Relaxed surfaces of Zr2N (P42/mnm)

Miller indices refer to the conventional cell with roughly a = 5.4 Å, c = 3.3 Å. A slab's termination, or an adsorbate's site, needn't be the most stable one. Unless it was free, the lattice is the bulk crystal's, which may come from another functional.

A (110) slab with CO added as an adsorbate (CN12OZr24), relaxed in RPBE with the first 22 atoms held:
38
Lattice="6.646 0 0 0 7.7122 0 0 0 25.852" pbc="T T F"
Zr 0 0 6.415
Zr 3.323 0 6.415
N 1.662 0 7.842
N 4.985 0 7.842
Zr 1.662 2.318 7.812
Zr 4.985 2.318 7.812
N 0 3.856 7.771
N 3.323 3.856 7.771
Zr 1.662 5.395 7.812
Zr 4.985 5.395 7.812
Zr 0 0 9.394
Zr 3.323 0 9.394
Zr 0 3.856 10.12
Zr 3.323 3.856 10.12
N 0 0 11.676
N 3.323 0 11.676
Zr 1.662 1.573 11.676
Zr 4.985 1.573 11.676
N 1.662 3.856 11.676
N 4.985 3.856 11.676
Zr 1.662 6.139 11.676
Zr 4.985 6.139 11.676
Zr 0.002 3.849 13.23
Zr 3.321 3.848 13.23
Zr 3.344 0.021 13.972
Zr 6.626 0.021 13.972
N 1.662 7.66 15.449
Zr 4.986 2.34 15.514
N 6.615 3.885 15.55
Zr 1.662 5.377 15.497
Zr 4.985 5.416 15.506
N 4.985 0.009 15.564
N 3.355 3.885 15.55
Zr 1.662 2.29 15.66
Zr 0.082 0.015 17.016
Zr 3.242 0.015 17.016
C 1.663 1.635 17.698
O 1.663 0.596 18.552

A (110) slab with CO added as an adsorbate (CN12OZr24), relaxed in RPBE with the first 22 atoms held:
38
Lattice="6.646 0 0 0 7.7122 0 0 0 25.852" pbc="T T F"
Zr 0 0 6.415
Zr 3.323 0 6.415
N 1.662 0 7.842
N 4.985 0 7.842
Zr 1.662 2.318 7.812
Zr 4.985 2.318 7.812
N 0 3.856 7.771
N 3.323 3.856 7.771
Zr 1.662 5.395 7.812
Zr 4.985 5.395 7.812
Zr 0 0 9.394
Zr 3.323 0 9.394
Zr 0 3.856 10.12
Zr 3.323 3.856 10.12
N 0 0 11.676
N 3.323 0 11.676
Zr 1.662 1.573 11.676
Zr 4.985 1.573 11.676
N 1.662 3.856 11.676
N 4.985 3.856 11.676
Zr 1.662 6.139 11.676
Zr 4.985 6.139 11.676
Zr 0 3.856 13.239
Zr 3.323 3.856 13.237
Zr 0.011 0 13.969
Zr 3.319 0 13.962
N 1.676 0 15.454
N 4.966 0 15.524
Zr 1.665 2.329 15.525
Zr 4.99 2.315 15.519
Zr 1.666 5.383 15.526
Zr 4.99 5.398 15.519
N 0.009 3.857 15.59
N 3.332 3.857 15.588
Zr 0.119 0.001 17.006
Zr 3.259 0.001 17.02
C 1.584 0.011 18.598
O 2.667 0.014 19.205

A (210) slab with CO added as an adsorbate (CN16OZr32), relaxed in RPBE with the first 25 atoms held:
50
Lattice="6.646 0 0 0 12.1941 0 0 0 24.7553" pbc="T T F"
N 1.662 11.053 6.705
Zr 1.662 0.87 7.104
Zr 4.985 0.901 7.18
Zr 0.003 6.624 7.318
Zr 3.32 6.624 7.318
N 3.35 2.327 7.35
N 6.619 2.327 7.35
Zr 0.039 10.203 7.664
Zr 3.284 10.203 7.664
Zr 1.662 3.863 7.919
Zr 4.985 3.876 7.91
N 4.985 6.09 8.648
N 1.662 6.081 8.652
Zr 1.662 8.266 9.412
Zr 4.985 8.266 9.412
Zr 0 1.716 9.638
Zr 3.323 1.716 9.638
N 0 9.755 9.908
N 3.323 9.755 9.908
Zr 0 5.601 10.178
Zr 3.323 5.601 10.178
Zr 1.662 11.245 10.405
Zr 4.985 11.245 10.405
N 1.662 1.219 11.128
N 4.985 1.219 11.128
Zr 1.672 3.362 12.001
Zr 4.987 3.381 11.958
Zr 3.322 9.17 12.121
Zr 6.638 9.179 12.113
N 0.008 4.911 12.382
N 3.331 4.899 12.401
Zr 3.322 0.615 12.582
Zr 6.641 0.618 12.582
Zr 1.671 6.469 12.733
Zr 4.985 6.492 12.723
N 1.653 8.685 13.564
N 4.972 8.633 13.66
Zr 1.642 10.808 14.441
Zr 4.976 10.81 14.427
Zr 0.02 4.626 14.625
Zr 3.315 4.651 14.712
N 0.014 0.189 14.926
N 3.285 0.186 14.925
Zr 0.054 7.989 14.927
Zr 1.658 1.621 14.993
Zr 3.236 7.91 14.961
Zr 4.977 1.653 15.066
C 1.569 6.215 15.251
N 5.011 3.653 15.465
O 2.788 6.195 16.117
